Relaxed structures from a DFT study of an O vacancy near the interface of Al2O3 on 4H-SiC(0001)

They can include metastable forms and reference structures, such as a clean host or a free molecule. Learned potentials proposed many of the starting structures, and made any amorphous part.

A periodic cell (Al50C75H4O80Si75, charge +1, net moment 1 μB), relaxed in r2SCAN:
284
Lattice="11.0974 0 0 -0.4268 11.0892 0 0.2194 0.2714 24.2736" pbc="T T T"
C 8.178 0.817 0.177
C 10.306 3.098 0.234
C 7.305 3.76 0.213
C 4.287 4.473 0.191
C 6.469 6.686 0.199
C 3.405 7.528 0.229
C 8.7 8.918 0.241
C 5.594 9.678 0.157
C 11.092 0.144 0.259
C 5.178 1.55 0.328
C 0.445 8.194 0.284
C 2.626 10.511 0.271
C 2.22 2.365 0.352
C 1.265 5.25 0.364
C 9.448 5.995 0.41
Si 6.489 0.304 0.822
Si 8.592 2.532 0.818
Si 4.733 6.216 0.754
Si 6.89 8.431 0.764
Si 0.855 9.944 0.812
Si 0.456 1.866 0.875
Si 5.606 3.294 0.863
Si 7.713 5.469 0.885
Si 1.704 7.013 0.896
Si 3.941 9.228 0.876
Si 8.986 10.699 0.895
Si 3.498 1.11 0.987
Si 2.63 4.074 0.986
Si 9.902 7.702 1.016
Si 10.685 4.754 1.055
C 6.459 0.316 2.737
C 8.591 2.543 2.74
C 4.725 6.253 2.693
C 6.9 8.459 2.696
C 0.903 9.964 2.727
C 3.465 1.084 2.824
C 0.486 1.826 2.769
C 5.596 3.291 2.759
C 2.607 4.05 2.835
C 7.723 5.492 2.775
C 1.749 6.981 2.783
C 3.886 9.218 2.75
C 9.006 10.671 2.776
C 10.706 4.761 2.881
C 9.871 7.718 2.854
Si 1.748 0.582 3.411
Si 9.862 1.318 3.397
Si 6.884 2.046 3.379
Si 3.904 2.812 3.437
Si 8.985 4.255 3.438
Si 6.011 5.019 3.386
Si 3.044 5.777 3.421
Si 8.147 7.222 3.409
Si 5.181 7.967 3.353
Si 2.177 8.718 3.389
Si 10.295 9.458 3.416
Si 7.302 10.176 3.389
Si 4.336 10.929 3.409
Si 0.902 3.531 3.459
Si 0.054 6.491 3.469
C 1.754 0.569 5.3
C 9.866 1.314 5.295
C 6.876 2.044 5.282
C 3.895 2.793 5.317
C 0.906 3.524 5.333
C 9 4.262 5.321
C 6.015 5.014 5.285
C 3.042 5.756 5.31
C 0.054 6.484 5.339
C 8.151 7.225 5.3
C 5.172 7.964 5.265
C 2.182 8.706 5.289
C 10.3 9.451 5.303
C 7.303 10.173 5.286
C 4.32 10.919 5.295
Si 6.454 0.316 5.919
Si 3.464 1.06 5.926
Si 0.476 1.795 5.939
Si 8.576 2.535 5.931
Si 5.607 3.285 5.922
Si 2.616 4.026 5.942
Si 7.723 5.502 5.929
Si 4.748 6.246 5.927
Si 1.762 6.981 5.944
Si 9.863 7.723 5.932
Si 6.872 8.454 5.926
Si 3.893 9.194 5.92
Si 0.907 9.933 5.934
Si 9.01 10.675 5.922
Si 10.715 4.754 5.95
C 6.446 0.309 7.805
C 3.465 1.056 7.809
C 0.482 1.787 7.822
C 8.574 2.53 7.819
C 5.611 3.283 7.809
C 2.617 4.016 7.825
C 10.717 4.747 7.831
C 7.734 5.501 7.811
C 4.75 6.239 7.816
C 1.76 6.966 7.83
C 9.864 7.719 7.81
C 6.87 8.448 7.814
C 3.89 9.188 7.819
C 0.91 9.917 7.819
C 9.009 10.67 7.809
Si 8.143 0.799 8.444
Si 5.177 1.551 8.428
Si 2.194 2.286 8.449
Si 10.286 3.012 8.443
Si 4.329 4.51 8.443
Si 8.577 8.943 8.448
Si 10.725 11.143 8.444
Si 7.315 3.789 8.456
Si 1.33 5.237 8.462
Si 9.44 5.998 8.451
Si 6.459 6.722 8.464
Si 3.467 7.463 8.459
Si 0.474 8.191 8.459
Si 5.597 9.675 8.466
Si 2.61 10.425 8.458
C 8.123 0.787 10.345
C 5.177 1.558 10.303
C 10.274 2.991 10.325
C 4.331 4.497 10.339
C 9.456 6.006 10.325
C 8.573 8.943 10.329
C 10.729 11.122 10.332
C 2.201 2.285 10.359
C 7.326 3.802 10.37
C 1.33 5.212 10.368
C 6.466 6.711 10.352
C 3.457 7.452 10.359
C 0.482 8.171 10.358
C 5.589 9.664 10.378
C 2.609 10.429 10.369
Si 0.479 1.768 10.912
Si 8.557 2.508 10.902
Si 5.626 3.274 10.918
Si 2.627 4.007 10.944
Si 8.999 10.659 10.919
Si 6.409 0.305 10.986
Si 3.489 1.071 10.966
Si 10.691 4.73 10.95
Si 7.784 5.542 11.037
Si 4.763 6.227 10.956
Si 1.753 6.925 10.967
Si 9.855 7.724 10.971
Si 6.875 8.427 11.014
Si 3.881 9.173 10.966
Si 0.906 9.888 10.973
H 0.522 1.715 12.387
H 4.725 6.196 12.448
O 10.579 4.655 12.534
O 6.193 0.371 12.627
O 8.43 2.448 12.567
O 5.624 3.196 12.592
O 2.782 4.006 12.627
O 1.834 6.868 12.634
O 9.735 7.887 12.631
O 6.916 8.284 12.616
O 3.77 9.265 12.62
O 0.879 9.683 12.627
O 9.078 10.72 12.562
O 3.634 1.155 12.652
O 7.994 5.685 12.674
Al 4.054 2.913 13.538
Al 4.255 10.83 13.477
Al 9.337 4.068 13.639
Al 8.103 7.387 13.565
Al 6.898 2.326 13.747
Al 1.992 8.454 13.686
Al 10.127 9.415 13.7
Al 9.558 1.016 13.782
Al 2.55 5.397 13.924
O 10.325 2.589 14.124
O 10.439 11.074 14.481
O 7.954 1.003 14.625
O 5.14 1.946 14.643
O 7.722 3.735 14.598
O 2.688 10.054 14.63
O 3.947 4.378 14.714
O 8.688 8.869 14.664
O 2.821 7.048 14.757
O 0.439 8.735 14.794
O 1.269 4.506 14.941
Al 1.062 10.955 14.903
O 1.996 1.575 14.951
Al 0.709 2.751 15.036
O 9.749 5.191 15.03
O 7.603 6.775 15.249
O 5.114 10.483 15.161
Al 7.946 5.089 15.728
Al 6.667 11.18 15.807
Al 0.126 5.443 15.944
Al 3.793 9.57 16.071
Al 4.715 1.318 16.235
Al 8.058 8.345 16.23
Al 4.456 4.322 16.395
Al 2.818 7.107 16.515
O 10.946 2.34 16.608
Al 0.334 8.567 16.601
O 0.913 6.853 16.656
O 0.562 10.547 16.689
O 6.218 4.331 16.818
O 4.506 7.961 16.781
O 6.363 1.348 16.929
O 2.289 8.81 16.942
O 7.318 9.982 16.919
O 3.416 11.068 17.029
O 3.989 2.715 17.107
O 3.263 5.461 17.239
O 8.927 5.071 17.311
O 9.615 8.333 17.284
Al 0.277 0.92 17.52
O 0.379 4.618 17.568
Al 10.041 3.535 17.725
O 7.2 7.426 17.695
Al 6.804 2.896 17.79
Al 1.951 10.316 17.948
O 8.52 2.639 18.114
Al 5.542 7.754 18.205
Al 1.931 4.948 18.333
Al 8.619 6.516 18.271
O 1.819 0.952 18.45
O 9.636 11.221 18.437
Al 3.256 2.007 18.556
O 0.494 8.937 18.711
Al 6.986 10.265 18.699
O 5.422 9.438 18.902
Al 9.797 9.48 18.889
O 10.667 2.59 19.19
O 2.37 3.432 19.211
Al 9.153 1.454 19.398
O 6.082 3.351 19.436
O 7.402 0.771 19.507
O 4.463 1.109 19.489
O 9.967 6.749 19.518
O 7.798 5.585 19.609
O 1.719 6.174 19.61
O 5.135 6.584 19.609
O 8.123 9.212 19.552
Al 0.5 7.461 19.71
Al 4.158 10.346 19.805
Al 6.17 5.08 19.946
Al 0.993 2.773 20.166
Al 5.936 1.741 20.552
O 3.383 8.854 20.693
O 10.165 9.657 20.75
Al 8.999 5.986 20.817
O 9.771 1.104 21.085
O 1.611 1.379 21.124
O 0.688 4.161 21.213
Al 4.25 7.316 21.154
O 5.005 10.953 21.308
Al 8.567 9.129 21.368
Al 1.638 5.734 21.474
O 0.564 7.266 21.513
Al -0.164 11.19 21.543
O 4.517 2.668 21.622
O 3.461 5.658 21.655
O 8.267 7.323 21.677
O 7.332 2.257 21.807
O 6.396 5.149 21.797
O 5.721 8.095 21.864
O 9.214 4.625 21.952
O 7.501 10.374 22.03
Al 3.137 1.574 22.093
O 1.057 9.883 22.058
Al 2.716 9.493 22.238
Al 8.563 0.944 22.432
Al 5.863 9.878 22.443
Al 7.579 3.883 22.527
Al 6.784 6.853 22.546
Al 4.057 4.172 22.615
Al 10.833 4.15 22.738
Al 0.066 8.56 22.695
O 3.387 8.064 23.038
O 3.044 11.11 23.021
O 9.438 9.042 23.088
O 10.919 0.599 23.155
O 2.649 2.916 23.157
O 1.119 5.339 23.207
H 5.395 1.807 23.509
H 9.707 6.317 23.592

A periodic cell (Al50C75H4O80Si75), relaxed in r2SCAN:
284
Lattice="11.0974 0 0 -0.4268 11.0892 0 0.2194 0.2714 24.2736" pbc="T T T"
C 8.149 0.764 0.123
C 10.3 3.034 0.189
C 7.293 3.721 0.198
C 4.264 4.412 0.157
C 6.455 6.638 0.198
C 3.39 7.484 0.215
C 5.547 9.605 0.168
C 0.032 0.01 0.302
C 5.15 1.488 0.309
C 2.206 2.301 0.346
C 1.263 5.2 0.344
C 0.392 8.223 0.273
C 8.608 8.886 0.307
C 2.547 10.441 0.293
C 9.438 5.96 0.403
Si 4.71 6.166 0.734
Si 6.452 0.233 0.804
Si 0.447 1.801 0.822
Si 8.579 2.492 0.78
Si 5.587 3.244 0.83
Si 1.668 6.991 0.83
Si 6.834 8.376 0.801
Si 7.704 5.43 0.878
Si 3.885 9.175 0.876
Si 8.953 10.654 0.881
Si 3.468 1.04 0.978
Si 2.617 4.025 0.975
Si 10.677 4.707 1.016
Si 9.868 7.673 1.007
Si 0.869 9.875 0.977
C 6.445 0.27 2.724
C 0.471 1.761 2.738
C 8.579 2.497 2.715
C 5.583 3.244 2.739
C 4.71 6.203 2.686
C 6.87 8.413 2.72
C 3.454 1.029 2.824
C 2.597 3.995 2.826
C 7.71 5.45 2.771
C 1.727 6.94 2.751
C 3.862 9.173 2.762
C 0.893 9.903 2.829
C 8.996 10.642 2.768
C 10.695 4.712 2.855
C 9.851 7.68 2.854
Si 1.74 0.54 3.429
Si 9.85 1.28 3.388
Si 6.872 2.004 3.36
Si 3.894 2.764 3.425
Si 0.888 3.481 3.432
Si 8.975 4.213 3.418
Si 5.996 4.974 3.373
Si 3.024 5.732 3.398
Si 0.039 6.449 3.449
Si 8.13 7.179 3.41
Si 5.156 7.921 3.357
Si 2.17 8.657 3.418
Si 10.271 9.413 3.438
Si 7.287 10.136 3.385
Si 4.321 10.88 3.409
C 1.746 0.542 5.313
C 9.859 1.283 5.29
C 6.869 2.011 5.271
C 3.889 2.758 5.309
C 0.896 3.487 5.316
C 8.991 4.228 5.308
C 6.005 4.979 5.277
C 3.029 5.722 5.297
C 0.044 6.451 5.329
C 8.14 7.192 5.301
C 5.159 7.929 5.27
C 2.175 8.664 5.309
C 10.281 9.419 5.318
C 7.294 10.143 5.284
C 4.311 10.885 5.299
Si 6.446 0.287 5.918
Si 3.459 1.032 5.929
Si 0.467 1.768 5.94
Si 8.568 2.505 5.924
Si 5.6 3.253 5.915
Si 2.606 3.992 5.929
Si 10.706 4.722 5.938
Si 7.713 5.468 5.921
Si 4.736 6.212 5.92
Si 1.752 6.943 5.945
Si 9.851 7.689 5.933
Si 6.862 8.423 5.923
Si 3.885 9.16 5.928
Si 0.897 9.9 5.938
Si 8.997 10.649 5.926
C 6.442 0.288 7.806
C 3.462 1.036 7.813
C 0.477 1.769 7.823
C 8.569 2.509 7.815
C 5.608 3.26 7.804
C 2.611 3.993 7.816
C 10.713 4.726 7.823
C 7.73 5.479 7.804
C 4.743 6.216 7.812
C 1.755 6.94 7.829
C 9.859 7.698 7.81
C 6.866 8.428 7.813
C 3.884 9.167 7.824
C 0.906 9.896 7.822
C 9.001 10.653 7.812
Si 5.174 1.533 8.433
Si 10.28 2.994 8.442
Si 4.323 4.489 8.437
Si 9.436 5.979 8.447
Si 8.574 8.927 8.45
Si 10.72 11.126 8.442
Si 8.136 0.783 8.452
Si 2.191 2.269 8.452
Si 7.312 3.771 8.453
Si 1.328 5.216 8.46
Si 6.455 6.701 8.46
Si 3.461 7.442 8.46
Si 0.471 8.168 8.457
Si 5.591 9.654 8.468
Si 2.608 10.407 8.463
C 5.18 1.55 10.307
C 10.273 2.985 10.325
C 4.33 4.487 10.331
C 9.459 6.001 10.32
C 6.467 6.702 10.349
C 8.575 8.94 10.333
C 10.73 11.116 10.325
C 8.119 0.781 10.355
C 2.201 2.279 10.366
C 7.329 3.799 10.364
C 1.333 5.204 10.365
C 3.456 7.441 10.36
C 0.484 8.16 10.352
C 5.582 9.649 10.374
C 2.611 10.424 10.373
Si 0.478 1.761 10.913
Si 8.555 2.509 10.91
Si 5.632 3.271 10.912
Si 10.696 4.728 10.944
Si 9.004 10.661 10.929
Si 6.402 0.286 10.996
Si 3.493 1.07 10.98
Si 2.628 4.004 10.954
Si 7.79 5.542 11.041
Si 4.764 6.216 10.951
Si 1.754 6.917 10.978
Si 9.86 7.722 10.975
Si 6.874 8.422 11.009
Si 3.874 9.162 10.973
Si 0.905 9.879 10.963
H 0.51 1.711 12.388
H 4.732 6.187 12.442
O 10.606 4.682 12.527
O 6.168 0.307 12.623
O 8.44 2.48 12.573
O 5.644 3.231 12.58
O 2.79 4.031 12.635
O 1.846 6.876 12.643
O 9.755 7.909 12.632
O 6.916 8.293 12.61
O 3.738 9.254 12.632
O 0.876 9.676 12.606
O 9.117 10.761 12.567
O 3.648 1.174 12.661
O 8.015 5.713 12.672
Al 4.234 10.828 13.492
Al 4.07 2.97 13.552
Al 8.134 7.451 13.567
Al 9.379 4.14 13.662
Al 2.021 8.508 13.697
Al 10.197 9.47 13.703
Al 9.601 1.065 13.788
Al 6.937 2.425 13.78
Al 2.561 5.463 13.939
O 10.35 2.65 14.14
O 10.511 11.143 14.476
O 7.983 1.056 14.611
O 5.213 2.057 14.632
O 7.777 3.812 14.616
O 8.712 8.955 14.628
O 2.711 10.151 14.634
O 3.974 4.46 14.711
O 2.85 7.119 14.76
O 0.483 8.798 14.802
O 2.048 1.702 14.942
O 1.286 4.583 14.965
O 9.793 5.271 15.036
Al 1.119 11.083 14.995
Al 0.729 2.834 15.066
O 5.11 10.588 15.202
O 7.65 6.861 15.25
Al 7.991 5.184 15.752
Al 6.704 11.234 15.803
Al 0.156 5.526 15.99
Al 4.784 1.409 16.203
Al 8.14 8.439 16.224
Al 3.769 9.72 16.155
Al 4.502 4.441 16.395
Al 2.85 7.209 16.526
O 10.97 2.393 16.635
Al 0.401 8.671 16.61
O 0.951 6.937 16.663
O 6.3 4.455 16.766
O 4.538 8.072 16.805
O 0.624 10.671 16.752
O 6.434 1.432 16.9
O 2.301 8.91 16.941
O 7.355 10.059 16.933
O 3.803 0.19 17.017
O 4.124 2.826 17.097
O 3.304 5.566 17.245
O 9.708 8.534 17.185
O 9.01 5.176 17.324
Al 0.282 0.982 17.595
O 0.432 4.681 17.614
Al 6.861 2.993 17.7
O 7.32 7.5 17.716
Al 10.09 3.603 17.755
O 8.557 2.705 18.085
Al 5.631 7.808 18.187
Al 1.948 10.317 18.197
Al 8.737 6.61 18.34
Al 1.986 5.066 18.383
Al 3.385 2.002 18.489
O 1.791 1.164 18.555
O 9.689 11.249 18.578
Al 7.008 10.353 18.726
O 0.561 9.109 18.809
Al 9.834 9.375 18.892
O 5.497 9.467 18.927
O 10.667 2.604 19.219
O 2.504 3.506 19.161
Al 9.142 1.529 19.4
O 6.207 3.491 19.362
O 7.412 0.868 19.545
O 4.627 1.162 19.47
O 5.354 6.492 19.491
O 9.958 7.344 19.459
O 8.165 9.351 19.6
O 8.163 5.614 19.712
O 1.713 6.273 19.672
Al 3.991 10.161 19.685
Al 6.495 5.163 19.917
Al 1.146 2.676 19.99
Al 0.655 7.754 20.078
Al 5.909 2.018 20.406
O 3.435 8.374 20.427
Al 9.415 6.21 20.935
Al 4.352 7.025 20.975
O 10.144 9.812 21.018
O 1.52 1.302 21.134
O 9.597 1.264 21.248
O 0.794 3.948 21.197
Al 1.58 5.582 21.405
Al 8.464 9.179 21.405
Al 11.109 0.378 21.479
O 0.012 6.588 21.451
O 4.393 10.413 21.471
O 4.462 2.561 21.588
O 3.461 5.494 21.576
O 1.218 8.834 21.552
O 8.295 7.375 21.684
O 7.173 2.329 21.795
O 6.49 5.157 21.754
O 5.723 7.917 21.811
Al 2.881 9.273 21.946
O 7.21 10.374 21.938
O 9.258 4.621 21.976
Al 3.099 1.372 22.087
Al 8.201 0.944 22.38
Al 7.644 3.938 22.503
Al 6.858 6.803 22.534
Al 5.66 9.633 22.455
Al 3.976 4.051 22.584
Al 10.859 4.097 22.667
Al -0.064 9.11 22.766
O 3.501 8.033 23.048
O 2.616 10.892 23.053
O -0.104 11.002 23.13
O 2.674 2.751 23.16
O 1.213 5.191 23.194
O 9.229 9.104 23.156
H 5.354 1.75 23.488
H 9.733 6.308 23.59

A periodic cell (Al50C75H4O80Si75, charge +1, net moment 1 μB), relaxed in r2SCAN:
284
Lattice="11.0974 0 0 -0.4268 11.0892 0 0.2194 0.2714 24.2736" pbc="T T T"
C 8.155 0.777 0.126
C 10.301 3.05 0.201
C 7.295 3.732 0.198
C 4.267 4.428 0.157
C 6.458 6.65 0.191
C 3.395 7.496 0.207
C 5.556 9.617 0.178
C 0.038 0.022 0.295
C 5.154 1.501 0.306
C 2.207 2.322 0.346
C 0.4 8.232 0.272
C 8.616 8.896 0.301
C 2.553 10.459 0.295
C 1.265 5.219 0.36
C 9.443 5.971 0.406
Si 4.715 6.179 0.736
Si 6.457 0.248 0.811
Si 0.449 1.814 0.824
Si 8.58 2.504 0.788
Si 5.589 3.257 0.834
Si 1.675 7.005 0.84
Si 6.845 8.385 0.806
Si 7.707 5.442 0.879
Si 3.891 9.186 0.878
Si 8.96 10.663 0.881
Si 3.472 1.058 0.979
Si 2.62 4.041 0.982
Si 10.68 4.723 1.035
Si 9.874 7.683 1.01
Si 0.872 9.887 0.976
C 6.448 0.281 2.724
C 0.473 1.771 2.737
C 8.581 2.507 2.717
C 5.584 3.254 2.739
C 4.712 6.214 2.683
C 6.876 8.421 2.72
C 3.456 1.042 2.821
C 2.6 4.007 2.829
C 7.712 5.46 2.77
C 1.732 6.952 2.755
C 3.864 9.182 2.759
C 0.897 9.914 2.826
C 9 10.65 2.765
C 10.696 4.722 2.865
C 9.856 7.689 2.855
Si 1.742 0.55 3.429
Si 9.852 1.289 3.389
Si 6.873 2.014 3.364
Si 3.897 2.775 3.428
Si 0.891 3.49 3.437
Si 8.975 4.222 3.424
Si 5.998 4.984 3.375
Si 3.028 5.743 3.403
Si 8.134 7.187 3.413
Si 5.16 7.93 3.358
Si 2.173 8.668 3.422
Si 10.274 9.423 3.439
Si 7.291 10.145 3.385
Si 4.323 10.891 3.409
Si 0.043 6.46 3.455
C 1.748 0.548 5.312
C 9.86 1.29 5.29
C 6.87 2.017 5.272
C 3.891 2.765 5.311
C 0.898 3.493 5.318
C 8.992 4.234 5.311
C 6.007 4.985 5.278
C 3.032 5.728 5.299
C 0.047 6.458 5.331
C 8.143 7.197 5.302
C 5.161 7.935 5.269
C 2.178 8.671 5.309
C 10.284 9.426 5.318
C 7.296 10.149 5.283
C 4.313 10.891 5.298
Si 6.447 0.293 5.918
Si 3.46 1.038 5.93
Si 0.469 1.773 5.94
Si 8.569 2.511 5.926
Si 5.602 3.259 5.918
Si 2.609 3.998 5.931
Si 10.708 4.728 5.94
Si 7.715 5.474 5.925
Si 4.739 6.217 5.923
Si 1.754 6.949 5.947
Si 9.854 7.695 5.934
Si 6.864 8.428 5.923
Si 3.888 9.165 5.928
Si 0.899 9.906 5.937
Si 8.999 10.654 5.926
C 6.442 0.29 7.806
C 3.463 1.039 7.813
C 0.478 1.772 7.822
C 8.569 2.512 7.816
C 5.609 3.263 7.807
C 2.613 3.996 7.819
C 10.715 4.728 7.824
C 7.731 5.481 7.807
C 4.745 6.218 7.814
C 1.757 6.943 7.83
C 9.861 7.7 7.811
C 6.867 8.431 7.813
C 3.886 9.17 7.823
C 0.907 9.9 7.821
C 9.002 10.656 7.811
Si 8.137 0.785 8.449
Si 5.175 1.535 8.433
Si 10.281 2.997 8.441
Si 4.325 4.491 8.441
Si 9.437 5.98 8.448
Si 8.574 8.928 8.446
Si 10.721 11.129 8.439
Si 2.191 2.271 8.451
Si 7.312 3.773 8.456
Si 1.329 5.217 8.46
Si 6.457 6.703 8.461
Si 3.463 7.444 8.459
Si 0.473 8.172 8.456
Si 5.593 9.656 8.467
Si 2.61 10.409 8.459
C 5.179 1.548 10.309
C 10.273 2.984 10.324
C 4.331 4.484 10.338
C 9.46 5.998 10.322
C 8.574 8.937 10.328
C 10.728 11.116 10.322
C 8.118 0.781 10.352
C 2.2 2.278 10.367
C 7.328 3.796 10.372
C 1.333 5.202 10.367
C 6.468 6.7 10.352
C 3.457 7.439 10.36
C 0.486 8.161 10.353
C 5.583 9.648 10.378
C 2.613 10.423 10.369
Si 0.476 1.76 10.91
Si 8.557 2.505 10.908
Si 5.63 3.267 10.92
Si 10.697 4.725 10.946
Si 9.001 10.657 10.916
Si 6.403 0.287 10.994
Si 3.491 1.067 10.974
Si 2.629 4.001 10.954
Si 7.791 5.538 11.042
Si 4.765 6.215 10.954
Si 1.755 6.915 10.971
Si 9.861 7.72 10.965
Si 6.875 8.419 11.01
Si 3.875 9.159 10.967
Si 0.907 9.884 10.955
H 0.503 1.708 12.387
H 4.729 6.186 12.447
O 10.607 4.668 12.532
O 6.173 0.315 12.627
O 8.447 2.466 12.576
O 5.637 3.208 12.595
O 2.79 4.019 12.639
O 1.848 6.871 12.64
O 9.757 7.903 12.624
O 6.918 8.288 12.612
O 3.734 9.248 12.632
O 0.886 9.694 12.604
O 9.101 10.746 12.556
O 3.641 1.162 12.661
O 8.019 5.7 12.678
Al 4.236 10.831 13.482
Al 4.06 2.938 13.557
Al 8.134 7.433 13.558
Al 9.371 4.119 13.654
Al 2.039 8.492 13.664
Al 10.178 9.463 13.671
Al 9.586 1.061 13.765
Al 6.925 2.401 13.775
Al 2.564 5.436 13.932
O 10.344 2.634 14.152
O 10.487 11.13 14.456
O 7.977 1.047 14.611
O 7.764 3.791 14.62
O 8.72 8.934 14.622
O 2.722 10.128 14.641
O 5.182 2.01 14.656
O 3.958 4.418 14.729
O 2.859 7.096 14.758
O 0.492 8.794 14.767
O 2.043 1.652 14.946
Al 1.098 11.034 14.922
O 1.289 4.552 14.97
O 9.787 5.245 15.04
Al 0.733 2.801 15.057
O 5.111 10.564 15.206
O 7.653 6.846 15.252
Al 7.994 5.166 15.739
Al 6.707 11.216 15.794
Al 0.154 5.491 15.979
Al 3.796 9.636 16.116
Al 4.765 1.33 16.227
Al 8.153 8.42 16.212
Al 4.476 4.375 16.409
Al 2.842 7.157 16.52
Al 0.382 8.631 16.547
O 10.993 2.386 16.647
O 0.943 6.912 16.637
O 0.6 10.636 16.696
O 6.264 4.411 16.784
O 4.539 8.023 16.798
O 6.42 1.389 16.922
O 2.304 8.866 16.949
O 7.375 10.043 16.915
O 4.087 2.747 17.127
O 3.423 11.133 17.092
O 9.727 8.528 17.176
O 8.985 5.145 17.327
O 3.283 5.521 17.264
Al 0.285 0.959 17.581
O 0.409 4.685 17.637
Al 6.855 2.963 17.702
O 7.333 7.492 17.714
Al 10.082 3.587 17.752
Al 1.905 10.328 18.021
O 8.554 2.683 18.095
Al 5.645 7.783 18.168
Al 8.735 6.584 18.339
Al 1.958 5.067 18.407
O 1.844 1.021 18.513
Al 3.345 1.997 18.548
O 9.682 11.239 18.56
Al 7.043 10.348 18.694
O 0.6 9.155 18.828
Al 9.848 9.371 18.881
O 5.519 9.468 18.883
O 10.678 2.579 19.218
O 2.445 3.471 19.183
Al 9.138 1.512 19.404
O 6.176 3.463 19.365
O 9.967 7.34 19.44
O 7.394 0.852 19.542
O 4.576 1.07 19.517
O 5.337 6.504 19.491
O 8.177 9.349 19.591
O 8.148 5.614 19.718
O 1.714 6.302 19.69
Al 4.137 10.189 19.736
Al 6.474 5.154 19.916
Al 1.082 2.75 20.08
Al 0.653 7.793 20.083
Al 5.906 2.001 20.427
O 3.457 8.497 20.381
Al 9.407 6.233 20.939
Al 4.329 7.085 20.96
O 10.156 9.802 21.002
O 1.518 1.329 21.121
O 9.6 1.256 21.239
O 0.745 4.027 21.22
Al 1.565 5.647 21.445
Al 8.473 9.185 21.403
Al 11.113 0.368 21.474
O 0.002 6.671 21.474
O 1.252 8.889 21.542
O 4.437 10.444 21.502
O 4.444 2.586 21.567
O 3.448 5.546 21.575
O 8.275 7.388 21.671
O 7.174 2.33 21.793
O 6.468 5.155 21.751
O 5.714 7.939 21.799
O 7.227 10.382 21.938
O 9.245 4.653 21.982
Al 2.897 9.327 21.985
Al 3.081 1.427 22.113
Al 8.212 0.952 22.393
Al 7.634 3.949 22.508
Al 6.841 6.811 22.527
Al 5.694 9.642 22.486
Al 3.986 4.097 22.583
Al 10.833 4.15 22.71
Al -0.051 9.1 22.766
O 3.497 8.045 23.029
O 2.624 10.932 23.043
O 9.241 9.106 23.148
O -0.093 11.006 23.122
O 2.659 2.806 23.155
O 1.198 5.235 23.21
H 5.361 1.762 23.484
H 9.737 6.325 23.593
